Relaxed structures from a DFT study of an O vacancy in amorphous In-Ga oxide (In:Ga = 1:2)

They can include metastable forms and reference structures, such as a clean host or a free molecule. Learned potentials proposed many of the starting structures, and made any amorphous part.

A periodic cell (Ga48In24O107, charge +2), relaxed in r2SCAN:
179
Lattice="13.0356 0 0 0 13.0356 0 0 0 13.0356" pbc="T T T"
O 1.173 6.497 0.145
Ga 10.829 0.663 0.221
O 3.764 2.792 0.23
O 8.898 3.554 0.199
O 6.29 8.754 0.306
O 6.401 4.48 0.357
Ga 9.789 10.112 0.398
O 9.034 8.407 0.489
O 11.311 2.381 0.619
O 4.014 5.792 0.601
Ga 0.032 3.001 0.686
In 2.789 1.009 1.009
O 3.564 8.763 0.962
Ga 4.676 4.122 1.073
In 10.352 6.932 1.312
In 2.1 10.266 1.343
O 0.231 9.248 1.398
O 7.078 1.84 1.496
Ga 7.855 4.429 1.527
In 6.158 12.853 1.587
O 10.947 12.639 1.727
Ga 0.922 5.827 1.839
O 1.492 12.388 1.795
O 1.05 3.954 1.909
O 8.944 10.797 1.85
In 7.309 9.406 1.992
O 9.021 5.657 2.247
In 4.228 7.147 2.199
O 12.194 6.196 2.29
O 4.363 0.404 2.4
O 5.934 10.936 2.375
O 10.704 8.603 2.683
Ga 9.457 12.279 2.844
O 4.665 3.863 2.875
O 6.037 6.188 2.941
O 2.352 6.345 2.93
In 12.749 12.769 2.892
O 2.311 1.706 3.027
O 12.56 1.8 3.044
Ga 12.445 9.108 3.058
O 7.71 12.877 3.096
O 2.947 10.56 3.229
Ga 7.749 1.889 3.283
O 7.574 3.818 3.305
O 5.251 8.524 3.394
Ga 1.044 2.973 3.508
Ga 4.697 10.221 3.53
O 9.585 1.522 3.648
In 2.758 12.596 3.625
O 7.99 8.465 3.732
O 12.617 10.831 3.739
In 4.158 2.246 4.118
Ga 11.201 2.569 4.127
Ga 8.85 5.216 4.102
Ga 5.739 4.806 4.212
Ga 6.519 7.466 4.326
Ga 9.747 8.389 4.304
O 12.976 7.993 4.423
O 6.324 1.398 4.492
O 12.657 3.895 4.454
In 12.084 6.034 4.456
Ga 2.692 5.534 4.576
O 9.922 12.067 4.598
O 10.048 6.608 4.655
O 2.285 3.724 4.799
O 10.023 3.93 4.805
In 6.558 12.399 4.898
O 0.971 12.781 4.861
O 4.354 6.096 5.063
O 7.335 5.84 5.153
O 5.083 10.96 5.166
O 3.569 0.545 5.286
Ga 0.338 11.127 5.413
Ga 9.606 0.671 5.509
O 5.241 3.537 5.493
O 1.27 6.085 5.639
O 10.516 9.514 5.554
O 11.268 1.44 5.701
O 7.615 10.762 5.704
O 1.526 9.82 5.871
Ga 1.058 7.951 5.987
O 6.046 8.105 6.107
Ga 9.414 10.919 6.102
O 8.495 2.07 6.262
Ga 1.996 0.698 6.352
In 0.626 4.167 6.367
O 11.766 5.494 6.492
In 6.421 2.245 6.56
Ga 9.676 3.453 6.599
O 2.968 8.034 6.615
Ga 6.15 9.927 6.572
O 0.736 1.994 6.704
Ga 4.546 7.079 6.749
O 8.951 7.591 6.958
O 12.389 11.188 6.976
O 9.39 12.564 7.01
O 6.264 0.147 7.114
Ga 7.506 6.226 7.094
Ga 10.308 6.316 7.153
Ga 2.889 9.859 7.158
O 8.919 4.96 7.325
O 12.659 8.097 7.315
Ga 11.512 9.558 7.309
O 2.162 12.066 7.314
Ga 12.112 1.56 7.361
O 5.696 5.737 7.473
O 3.341 1.499 7.596
O 4.604 10.507 7.627
In 4.248 12.661 7.723
O 11.021 3.029 7.808
O 9.836 10.008 8.025
O 7.071 9.951 8.273
O 0.597 4.29 8.379
O 6.254 3.119 8.524
Ga 8.478 8.712 8.473
In 7.987 12.696 8.475
O 3.305 4.308 8.65
O 4.576 7.818 8.711
In 0.656 11.271 8.701
Ga 5.119 4.57 8.792
O 7.56 7.01 8.919
O 2.211 9.714 8.924
O 12.188 0.678 8.971
Ga 3.003 2.483 9.031
O 10.785 6.334 9.036
O 8.656 1.579 9.174
O 1.755 6.956 9.231
In 11.738 4.343 9.288
In 12.775 7.642 9.429
O 12.204 9.801 9.353
Ga 1.733 5.125 9.578
Ga 3.019 8.186 9.649
In 5.529 10.54 9.727
Ga 7.572 2.874 9.833
Ga 5.952 7.239 9.796
O 4.22 12.334 9.78
O 6.816 12.25 10.129
In 10.43 1.083 10.157
O 1.546 2.537 10.187
O 9.463 12.171 10.157
O 9.163 8.587 10.311
In 10.4 10.315 10.337
O 1.384 12.271 10.323
O 5.493 5.499 10.408
O 12.963 5.644 10.41
O 4.091 2.296 10.536
O 8.159 4.464 10.55
In 9.262 6.396 10.514
O 10.824 3.148 10.775
O 6.19 8.78 10.804
In 0.443 0.96 10.872
In 5.175 0.606 11.2
O 2.493 4.79 11.292
O 4.136 10.297 11.344
Ga 2.778 11.565 11.319
O 6.785 2.18 11.382
O 3.56 7.664 11.395
O 12.585 7.997 11.576
Ga 8.044 12.214 11.595
O 11.722 0.323 11.696
Ga 2.738 2.978 11.708
Ga 6.811 5.096 11.689
O 7.657 6.724 11.823
Ga 7.693 8.614 12.027
Ga 12.608 6.165 12.139
O 8.469 10.483 12.097
O 10.56 5.979 12.337
Ga 2.817 6.265 12.338
O 11.263 10.341 12.381
O 1.503 10.447 12.368
O 3.465 12.939 12.394
O 9.104 0.642 12.472
Ga 10.634 3.873 12.507
Ga 4.626 8.916 12.457
Ga 12.94 9.509 12.572
O 6.536 12.771 12.626
O 1.243 1.947 12.76
O 12.424 4.434 12.805
Ga 7.85 1.994 12.875

A periodic cell (Ga48In24O107, charge +2), relaxed in HSE06:
179
Lattice="13.0356 0 0 0 13.0356 0 0 0 13.0356" pbc="T T T"
O 1.17 6.476 0.145
Ga 10.845 0.671 0.237
O 3.756 2.805 0.231
O 8.905 3.526 0.195
O 6.277 8.756 0.302
O 6.404 4.484 0.35
Ga 9.788 10.105 0.384
O 9.023 8.409 0.499
O 11.335 2.387 0.628
Ga 0.05 3.013 0.639
O 4.007 5.794 0.61
In 2.796 1.014 1
O 3.55 8.778 0.972
Ga 4.679 4.127 1.074
In 10.334 6.928 1.322
O 0.228 9.266 1.409
In 2.088 10.278 1.364
O 7.097 1.823 1.497
Ga 7.862 4.397 1.513
In 6.158 12.845 1.587
Ga 0.908 5.82 1.839
O 8.965 10.8 1.842
O 1.483 12.403 1.8
O 10.949 12.662 1.752
O 1.011 3.948 1.907
In 7.33 9.421 1.963
O 9.009 5.643 2.225
In 4.202 7.155 2.201
O 12.186 6.205 2.284
O 5.932 10.912 2.327
O 4.36 0.391 2.37
O 10.704 8.602 2.68
O 4.68 3.854 2.873
O 6.003 6.2 2.946
O 2.342 6.331 2.927
Ga 9.453 12.278 2.855
In 12.755 12.763 2.905
O 2.314 1.723 3.003
O 12.551 1.777 3.108
Ga 12.437 9.112 3.069
O 7.698 12.858 3.096
O 2.962 10.603 3.217
Ga 7.742 1.881 3.288
O 7.578 3.811 3.29
O 5.187 8.516 3.423
Ga 1.021 2.966 3.503
Ga 4.706 10.234 3.511
In 2.763 12.627 3.613
O 9.567 1.516 3.679
O 7.968 8.479 3.709
O 12.631 10.83 3.755
In 4.127 2.281 4.132
Ga 8.836 5.209 4.085
Ga 11.189 2.565 4.153
Ga 5.726 4.817 4.214
Ga 6.501 7.477 4.305
Ga 9.728 8.39 4.289
In 12.055 6.044 4.441
O 12.971 7.987 4.424
O 6.338 1.39 4.506
O 12.64 3.91 4.454
Ga 2.674 5.527 4.576
O 10.028 6.608 4.598
O 9.903 12.069 4.611
O 2.266 3.72 4.782
O 10.005 3.927 4.807
In 6.568 12.408 4.917
O 0.987 12.774 4.861
O 7.325 5.846 5.136
O 4.338 6.067 5.072
O 5.106 10.973 5.14
O 3.55 0.584 5.269
Ga 0.376 11.123 5.42
Ga 9.597 0.67 5.526
O 5.254 3.528 5.485
O 10.493 9.508 5.548
O 1.267 6.079 5.644
O 11.243 1.458 5.737
O 7.609 10.772 5.718
O 1.547 9.802 5.878
Ga 1.049 7.938 5.99
O 6.038 8.104 6.09
Ga 9.404 10.917 6.111
O 8.488 2.065 6.295
Ga 1.992 0.708 6.356
In 0.588 4.184 6.363
O 11.757 5.536 6.468
In 6.417 2.244 6.561
Ga 9.668 3.451 6.598
O 2.968 8.002 6.619
Ga 6.15 9.922 6.564
O 0.729 2.006 6.697
Ga 4.552 7.066 6.732
O 8.963 7.578 6.96
O 12.421 11.162 6.979
O 9.364 12.558 7.018
O 6.253 0.162 7.133
Ga 7.51 6.229 7.079
Ga 10.3 6.295 7.187
Ga 2.914 9.811 7.155
O 8.908 4.958 7.313
O 12.67 8.104 7.33
Ga 11.513 9.552 7.29
O 2.158 12.082 7.315
Ga 12.112 1.597 7.379
O 5.705 5.746 7.473
O 3.34 1.486 7.606
O 4.603 10.511 7.605
In 4.238 12.654 7.734
O 11.037 3.082 7.794
O 9.846 10.001 8.014
O 7.055 9.911 8.264
O 0.593 4.301 8.376
O 6.268 3.131 8.524
Ga 8.484 8.707 8.467
In 7.988 12.74 8.487
O 3.324 4.302 8.665
O 4.579 7.817 8.712
In 0.694 11.225 8.69
Ga 5.134 4.581 8.792
O 7.573 7.007 8.913
O 2.229 9.693 8.914
O 12.173 0.734 8.992
Ga 3.023 2.481 9.034
O 10.775 6.306 9.053
O 8.672 1.585 9.208
O 1.762 6.956 9.248
In 11.749 4.339 9.314
In 12.795 7.651 9.435
O 12.215 9.797 9.357
Ga 1.74 5.123 9.569
Ga 3.036 8.172 9.661
In 5.543 10.537 9.722
Ga 7.575 2.883 9.843
Ga 5.969 7.252 9.777
O 4.26 12.327 9.777
O 6.843 12.226 10.125
In 10.436 1.08 10.191
O 1.56 2.518 10.177
O 9.484 12.165 10.172
O 9.184 8.591 10.291
In 10.413 10.311 10.317
O 1.388 12.245 10.314
O 5.507 5.517 10.399
O 12.961 5.662 10.402
O 4.095 2.276 10.543
In 9.266 6.407 10.521
O 8.154 4.471 10.564
In 0.457 0.942 10.844
O 10.818 3.152 10.779
O 6.197 8.786 10.793
In 5.18 0.594 11.203
O 2.489 4.783 11.286
O 4.13 10.287 11.329
Ga 2.772 11.556 11.34
O 6.796 2.156 11.377
O 3.553 7.662 11.412
O 12.614 8.004 11.578
Ga 8.056 12.204 11.594
O 11.746 0.353 11.713
Ga 2.744 2.971 11.7
Ga 6.812 5.117 11.69
O 7.666 6.738 11.814
Ga 7.675 8.62 12.031
Ga 12.604 6.173 12.132
O 8.455 10.473 12.105
Ga 2.814 6.252 12.341
O 10.566 5.995 12.351
O 11.26 10.326 12.371
O 1.502 10.461 12.395
O 3.468 12.938 12.387
O 9.123 0.629 12.477
Ga 10.634 3.867 12.51
Ga 4.607 8.923 12.469
Ga 12.942 9.514 12.582
O 6.551 12.783 12.627
O 1.26 1.948 12.74
O 12.419 4.434 12.772
Ga 7.854 1.965 12.87

A periodic cell (Ga48In24O107, charge +2), relaxed in r2SCAN:
179
Lattice="13.0356 0 0 0 13.0356 0 0 0 13.0356" pbc="T T T"
Ga 10.923 0.367 0.107
O 1.111 6.432 0.123
O 3.831 2.811 0.207
O 6.446 4.545 0.315
O 6.13 8.933 0.404
O 11.488 2.075 0.47
O 3.99 5.811 0.631
Ga 0.019 3.086 0.677
O 8.715 8.308 0.735
Ga 9.922 9.794 0.739
In 2.817 1.078 0.988
Ga 4.732 4.163 1.042
O 3.468 8.814 1.014
Ga 7.874 4.037 1.43
O 0.395 9.226 1.399
In 2.109 10.403 1.357
O 7.223 2.129 1.485
In 10.294 6.851 1.452
In 6.101 12.794 1.607
O 10.973 12.543 1.725
O 8.82 10.807 1.821
O 1.489 12.502 1.784
O 1.047 4.016 1.884
Ga 0.913 5.898 1.864
O 9.076 5.293 2.078
O 10.825 8.808 2.118
In 4.193 7.186 2.197
In 7.263 9.376 2.152
O 12.219 6.241 2.34
O 4.37 0.459 2.382
O 5.998 11.037 2.748
O 4.702 3.856 2.841
Ga 9.434 12.249 2.771
O 2.345 6.404 2.944
In 12.737 12.856 2.897
O 7.741 13.008 2.922
O 2.313 1.787 3.009
O 12.543 1.887 3.014
O 5.97 6.234 2.975
Ga 12.41 9.161 2.971
Ga 7.747 1.902 3.341
O 2.926 10.668 3.258
O 7.495 3.825 3.406
O 5.193 8.575 3.405
Ga 1.034 3.048 3.494
In 2.738 12.698 3.612
O 9.59 1.614 3.653
Ga 4.604 10.23 3.705
O 12.642 10.885 3.664
O 7.876 8.46 3.931
Ga 8.826 5.185 3.972
Ga 11.189 2.638 4.127
O 10.016 6.69 4.114
In 4.111 2.332 4.153
Ga 5.827 4.751 4.153
In 12.043 6.121 4.439
Ga 6.358 7.449 4.406
O 12.897 8.102 4.403
O 6.342 1.313 4.53
O 12.655 3.947 4.462
O 9.812 12.126 4.548
Ga 2.712 5.617 4.596
In 6.573 12.297 4.729
O 2.295 3.801 4.782
O 10.029 4.015 4.819
O 0.961 12.834 4.847
Ga 9.403 8.204 4.933
O 7.349 5.867 5.141
O 4.358 6.177 5.118
O 3.549 0.61 5.277
O 5 11.001 5.32
Ga 0.353 11.145 5.341
O 10.524 9.564 5.419
Ga 9.571 0.723 5.493
O 5.278 3.534 5.479
O 11.266 1.442 5.642
O 1.233 6.165 5.589
O 7.58 10.747 5.676
O 1.552 9.865 5.849
Ga 1.03 8.019 5.939
Ga 9.397 10.973 6.046
O 8.471 2.119 6.235
O 5.987 8.156 6.173
Ga 1.989 0.735 6.348
In 0.614 4.246 6.34
O 11.709 5.626 6.434
In 6.395 2.181 6.584
Ga 9.64 3.49 6.585
Ga 6.08 9.986 6.622
O 0.743 2.05 6.67
O 9.065 7.556 6.739
O 2.907 8.053 6.723
Ga 4.506 7.116 6.837
O 12.327 11.276 6.837
O 9.329 12.615 6.979
Ga 7.451 6.185 7.054
O 6.22 0.129 7.215
Ga 11.488 9.652 7.235
Ga 12.107 1.606 7.271
Ga 10.299 6.236 7.344
O 12.692 8.235 7.328
Ga 2.761 9.875 7.289
O 2.095 12.095 7.342
O 8.859 4.957 7.355
O 5.664 5.73 7.475
O 3.321 1.49 7.604
O 4.504 10.479 7.749
O 11.033 3.062 7.759
O 9.766 10.061 7.802
In 4.214 12.646 7.751
O 0.604 4.343 8.331
O 7.088 10.132 8.272
Ga 8.498 8.827 8.418
O 6.293 3.132 8.522
In 7.92 12.567 8.48
O 3.311 4.305 8.66
O 7.574 7.178 8.708
In 0.396 11.709 8.655
O 12.221 0.578 8.811
Ga 5.125 4.562 8.803
O 4.666 7.844 8.772
Ga 2.971 2.498 9.019
O 2.052 9.584 9.041
O 10.745 6.122 9.121
O 8.649 1.493 9.175
In 11.803 4.281 9.335
O 1.861 6.917 9.305
O 12.148 10.096 9.294
In 0.219 8.219 9.378
Ga 1.694 5.106 9.63
Ga 3.136 8.157 9.723
Ga 7.64 2.875 9.809
Ga 6.099 7.264 9.832
In 5.508 10.538 9.771
O 4.218 12.347 9.818
In 10.439 0.874 10.033
O 9.389 8.57 10.059
O 9.437 12.024 10.099
O 1.51 2.609 10.172
O 6.804 12.215 10.262
O 1.429 12.446 10.283
O 5.597 5.512 10.371
O 4.062 2.269 10.516
O 8.271 4.472 10.53
O 13.028 5.449 10.537
In 10.454 10.259 10.568
O 11.072 2.829 10.714
In 9.429 6.528 10.654
O 6.253 8.836 10.819
In 0.418 1.069 10.959
In 5.216 0.631 11.18
O 6.794 2.165 11.328
O 2.599 4.799 11.289
O 4.048 10.264 11.303
Ga 2.77 11.642 11.284
O 12.905 8.112 11.432
O 11.774 0.042 11.548
O 3.59 7.649 11.474
Ga 8.109 12.05 11.623
Ga 2.785 3.01 11.697
Ga 6.91 5.084 11.65
O 7.626 6.815 11.665
Ga 12.549 6.248 12.094
O 8.567 10.325 12.109
Ga 7.555 8.648 12.236
O 9.193 0.468 12.406
Ga 10.662 3.416 12.439
Ga 2.784 6.254 12.365
O 10.706 6.588 12.38
O 1.496 10.618 12.387
O 3.567 12.924 12.441
Ga 4.499 8.966 12.52
O 11.269 10.202 12.536
Ga 13.026 9.521 12.616
O 1.278 2.052 12.748
O 6.696 12.949 12.727
Ga 7.835 1.731 12.798
O 12.098 4.472 12.934
O 8.941 3.329 13.012

A periodic cell (Ga48In24O107, charge +2), relaxed in HSE06:
179
Lattice="13.0356 0 0 0 13.0356 0 0 0 13.0356" pbc="T T T"
Ga 10.929 0.425 0.128
O 1.113 6.431 0.124
O 3.829 2.827 0.208
O 6.445 4.593 0.31
O 6.174 8.945 0.401
O 11.497 2.127 0.486
Ga 0.04 3.12 0.609
O 3.968 5.804 0.658
O 8.759 8.307 0.706
Ga 9.974 9.785 0.719
In 2.835 1.08 0.978
Ga 4.746 4.166 1.047
O 3.511 8.83 1.014
Ga 7.885 4.073 1.414
In 10.318 6.835 1.412
O 0.42 9.274 1.407
In 2.15 10.411 1.362
O 7.228 2.235 1.459
In 6.02 12.653 1.518
O 10.999 12.585 1.738
O 1.514 12.504 1.784
O 1.002 4.011 1.881
Ga 0.895 5.889 1.859
O 8.91 10.767 1.853
O 9.075 5.326 2.085
O 10.875 8.773 2.072
In 7.364 9.332 2.107
In 4.158 7.186 2.212
O 4.359 0.383 2.318
O 12.205 6.225 2.344
O 6.068 10.942 2.734
Ga 9.427 12.309 2.712
O 7.719 13.031 2.65
O 4.709 3.836 2.84
O 2.314 6.402 2.947
In 12.789 12.84 2.886
O 2.294 1.806 2.979
O 5.93 6.233 2.989
Ga 12.421 9.173 2.966
O 12.519 1.842 3.073
O 2.979 10.714 3.243
Ga 7.729 1.876 3.278
O 7.509 3.829 3.407
Ga 0.962 3.031 3.477
O 5.047 8.521 3.518
O 9.559 1.579 3.645
In 2.788 12.73 3.612
Ga 4.628 10.225 3.737
O 12.602 10.896 3.686
O 7.843 8.435 3.91
Ga 8.825 5.189 3.98
Ga 11.147 2.588 4.144
Ga 5.863 4.716 4.127
In 3.924 2.489 4.23
O 9.996 6.699 4.165
In 12.018 6.136 4.432
Ga 6.318 7.443 4.41
O 12.886 8.108 4.4
O 12.608 3.941 4.46
In 6.827 12.124 4.548
O 9.404 12.141 4.547
O 6.632 1.133 4.636
Ga 2.664 5.643 4.608
O 2.236 3.819 4.757
O 10.005 3.986 4.817
O 0.996 12.809 4.826
Ga 9.363 8.223 4.952
O 7.334 5.869 5.14
O 4.316 6.11 5.159
O 3.519 0.704 5.26
Ga 0.372 11.144 5.342
O 5.098 11.063 5.286
O 5.34 3.451 5.431
O 10.485 9.594 5.437
Ga 9.458 0.74 5.525
O 11.199 1.368 5.642
O 1.182 6.159 5.59
O 7.589 10.608 5.73
Ga 1.005 8.016 5.946
O 1.552 9.855 5.858
Ga 9.357 10.958 6.123
O 5.953 8.142 6.179
Ga 1.97 0.74 6.347
In 0.517 4.253 6.341
O 8.496 2.138 6.354
O 11.686 5.647 6.423
O 0.697 2.043 6.612
In 6.413 2.11 6.577
Ga 9.649 3.518 6.599
Ga 6.05 9.979 6.633
O 2.88 8.026 6.727
Ga 4.485 7.094 6.828
O 9.052 7.578 6.752
O 12.332 11.273 6.828
O 9.295 12.6 7.016
Ga 7.435 6.187 7.05
Ga 12.079 1.582 7.242
Ga 11.488 9.662 7.238
O 8.858 4.984 7.342
Ga 10.283 6.255 7.348
O 12.689 8.25 7.343
Ga 2.759 9.837 7.298
O 2.071 12.113 7.339
O 6.181 0.193 7.424
O 5.659 5.735 7.488
O 3.272 1.473 7.625
O 11.084 3.095 7.717
O 4.476 10.493 7.723
O 9.779 10.045 7.848
In 4.191 12.65 7.788
O 0.625 4.329 8.325
O 7.047 10.077 8.294
Ga 8.479 8.823 8.433
O 6.315 3.144 8.514
In 7.918 12.653 8.535
In 0.385 11.732 8.642
O 3.332 4.305 8.682
O 7.574 7.167 8.71
O 12.212 0.576 8.793
Ga 5.146 4.557 8.809
O 4.654 7.854 8.767
Ga 2.974 2.509 9.023
O 10.729 6.101 9.118
O 2.068 9.573 9.051
O 8.687 1.515 9.234
In 11.823 4.286 9.327
O 1.866 6.93 9.315
O 12.162 10.116 9.297
In 0.252 8.26 9.378
Ga 1.705 5.121 9.617
Ga 3.147 8.151 9.745
Ga 7.64 2.891 9.814
Ga 6.088 7.27 9.802
In 5.526 10.533 9.772
O 4.226 12.323 9.84
In 10.477 0.891 10.05
O 9.372 8.576 10.08
O 9.469 12.051 10.138
O 1.522 2.594 10.182
O 6.826 12.185 10.278
O 1.427 12.413 10.287
O 5.604 5.53 10.369
O 4.068 2.254 10.512
O 8.26 4.487 10.53
O 0.001 5.472 10.504
In 10.453 10.261 10.547
O 11.065 2.86 10.697
In 9.438 6.529 10.65
O 6.243 8.814 10.828
In 0.475 1.043 10.976
In 5.232 0.628 11.165
O 6.804 2.153 11.324
O 2.587 4.799 11.29
O 4.069 10.246 11.3
Ga 2.801 11.635 11.279
O 12.946 8.134 11.428
O 3.597 7.639 11.491
O 11.796 0.112 11.577
Ga 6.915 5.117 11.647
Ga 8.132 12.062 11.638
Ga 2.808 3.016 11.689
O 7.666 6.822 11.681
Ga 12.572 6.271 12.061
O 8.579 10.336 12.119
Ga 7.582 8.655 12.209
Ga 10.668 3.441 12.419
Ga 2.789 6.245 12.373
O 10.732 6.599 12.358
O 1.534 10.627 12.402
O 3.583 12.93 12.429
O 9.191 0.48 12.459
Ga 4.537 8.951 12.514
O 11.296 10.202 12.504
Ga 0.023 9.542 12.614
O 1.297 2.051 12.742
O 6.69 12.953 12.702
Ga 7.834 1.754 12.808
O 12.117 4.492 12.878
O 8.955 3.363 12.991

A periodic cell (Ga48In24O107), relaxed in r2SCAN:
179
Lattice="13.0356 0 0 0 13.0356 0 0 0 13.0356" pbc="T T T"
Ga 10.961 0.5 0.111
O 3.905 2.716 0.117
O 1.133 6.431 0.113
O 4.231 11.027 0.162
O 6.417 4.65 0.317
O 6.215 8.868 0.396
O 11.392 2.24 0.52
Ga 0.01 3.126 0.538
O 8.83 8.327 0.663
Ga 10.022 9.841 0.737
O 3.841 5.616 0.753
In 2.77 1.102 0.993
Ga 4.761 4.049 1.03
O 3.394 8.586 1.029
In 2.333 10.436 1.296
In 5.735 12.231 1.261
O 7.154 2.326 1.408
Ga 7.868 4.122 1.41
In 10.349 6.849 1.372
O 0.488 9.411 1.393
O 10.971 12.597 1.696
Ga 0.913 5.856 1.838
O 1.508 12.485 1.78
O 0.969 3.985 1.858
O 8.926 10.752 1.893
O 10.943 8.782 2.044
O 9.052 5.38 2.08
In 7.422 9.256 2.091
O 4.326 0.312 2.232
In 4.119 7.06 2.247
O 12.204 6.198 2.302
O 7.536 12.982 2.447
Ga 9.329 12.423 2.605
O 6.045 10.768 2.747
O 4.732 3.745 2.837
Ga 12.487 9.201 2.944
In 12.77 12.804 2.87
O 2.277 1.799 3.006
O 12.503 1.819 3.026
O 5.927 6.181 2.999
O 2.258 6.347 3.018
Ga 7.61 1.808 3.158
O 2.959 10.665 3.279
O 7.513 3.812 3.401
O 9.482 1.529 3.484
Ga 0.933 3.024 3.466
In 2.804 12.698 3.605
O 4.895 8.398 3.652
O 12.553 10.9 3.726
Ga 4.584 10.129 3.799
O 7.818 8.344 3.897
Ga 11.093 2.557 4.035
Ga 8.816 5.203 3.971
Ga 5.883 4.653 4.119
O 10.008 6.698 4.187
In 3.88 2.488 4.275
O 12.582 3.928 4.431
In 12.047 6.139 4.402
Ga 6.269 7.391 4.447
O 12.937 8.098 4.359
In 6.858 12.034 4.391
O 9.254 12.147 4.449
O 6.735 1.061 4.66
O 9.994 3.956 4.742
Ga 2.642 5.627 4.691
O 2.206 3.799 4.788
O 1.006 12.794 4.835
Ga 9.357 8.237 4.947
O 7.325 5.834 5.157
O 4.308 6.067 5.225
O 3.546 0.667 5.267
O 5.108 11.06 5.28
Ga 9.354 0.743 5.432
O 5.349 3.417 5.443
O 10.492 9.604 5.399
Ga 0.357 11.141 5.372
O 11.129 1.329 5.512
O 1.153 6.14 5.662
O 7.599 10.517 5.652
O 1.568 9.855 5.818
Ga 1.015 8.022 5.949
Ga 9.351 10.934 6.07
O 5.971 8.109 6.223
Ga 1.973 0.707 6.346
O 8.527 2.162 6.349
In 0.424 4.203 6.37
O 11.672 5.635 6.395
O 0.67 1.999 6.562
In 6.441 2.081 6.577
Ga 9.7 3.538 6.552
Ga 6.065 9.97 6.603
O 2.888 8.044 6.729
O 9.036 7.59 6.751
Ga 4.477 7.094 6.911
O 12.403 11.284 6.902
O 9.28 12.589 6.922
Ga 12.018 1.504 7.119
Ga 7.428 6.173 7.071
O 8.88 4.98 7.32
Ga 10.288 6.279 7.324
O 12.684 8.23 7.334
Ga 2.731 9.873 7.305
Ga 11.537 9.715 7.363
O 2.141 12.095 7.364
O 6.189 0.214 7.52
O 5.663 5.719 7.53
O 3.273 1.488 7.615
O 11.208 3.155 7.582
O 4.497 10.496 7.726
O 9.776 10.063 7.835
In 4.204 12.651 7.828
O 7.1 10.097 8.232
O 0.721 4.282 8.371
Ga 8.493 8.813 8.426
O 6.393 3.155 8.486
In 8.015 12.661 8.529
O 12.052 0.504 8.616
O 3.336 4.364 8.633
O 7.602 7.14 8.741
Ga 5.165 4.506 8.846
O 4.683 7.892 8.804
In 0.461 11.779 8.83
Ga 2.903 2.573 8.97
O 1.976 9.636 9.005
O 10.746 6.118 9.082
O 8.782 1.53 9.206
In 11.88 4.304 9.324
O 12.133 10.055 9.304
O 2.026 7.034 9.396
In 0.284 8.201 9.386
Ga 1.785 5.232 9.597
In 5.608 10.503 9.704
Ga 7.757 2.926 9.756
Ga 6.094 7.26 9.846
Ga 3.241 8.344 9.905
O 4.24 12.274 9.961
In 10.618 0.942 10.061
O 9.363 8.59 10.099
O 1.561 2.365 10.216
O 9.518 12.102 10.161
O 6.859 12.205 10.234
O 4.171 2.425 10.378
O 5.617 5.499 10.384
O 0.017 5.7 10.372
O 8.298 4.538 10.481
O 10.916 2.996 10.636
In 9.419 6.515 10.602
In 10.453 10.279 10.568
O 6.412 8.866 10.757
O 3.948 9.87 10.929
In 5.279 0.784 11.033
In 0.955 0.496 11.055
O 6.863 2.253 11.275
O 2.519 4.748 11.293
O 12.988 8.193 11.466
O 11.912 0.207 11.617
Ga 2.782 2.937 11.645
Ga 6.939 5.082 11.646
O 3.791 7.523 11.575
Ga 3.186 11.474 11.583
Ga 8.147 12.119 11.622
O 7.667 6.803 11.698
Ga 12.604 6.326 12.033
O 3.044 0.244 12.056
O 8.59 10.397 12.143
Ga 7.631 8.66 12.18
O 10.744 6.608 12.315
O 1.546 10.736 12.291
Ga 10.624 3.532 12.383
Ga 2.836 6.204 12.384
O 9.176 0.51 12.496
O 11.33 10.27 12.515
O 6.611 0.017 12.631
Ga 4.514 9.039 12.648
Ga 0.063 9.618 12.616
O 12.164 4.517 12.741
Ga 7.791 1.764 12.813
O 1.266 2.055 12.775
O 8.908 3.443 12.963
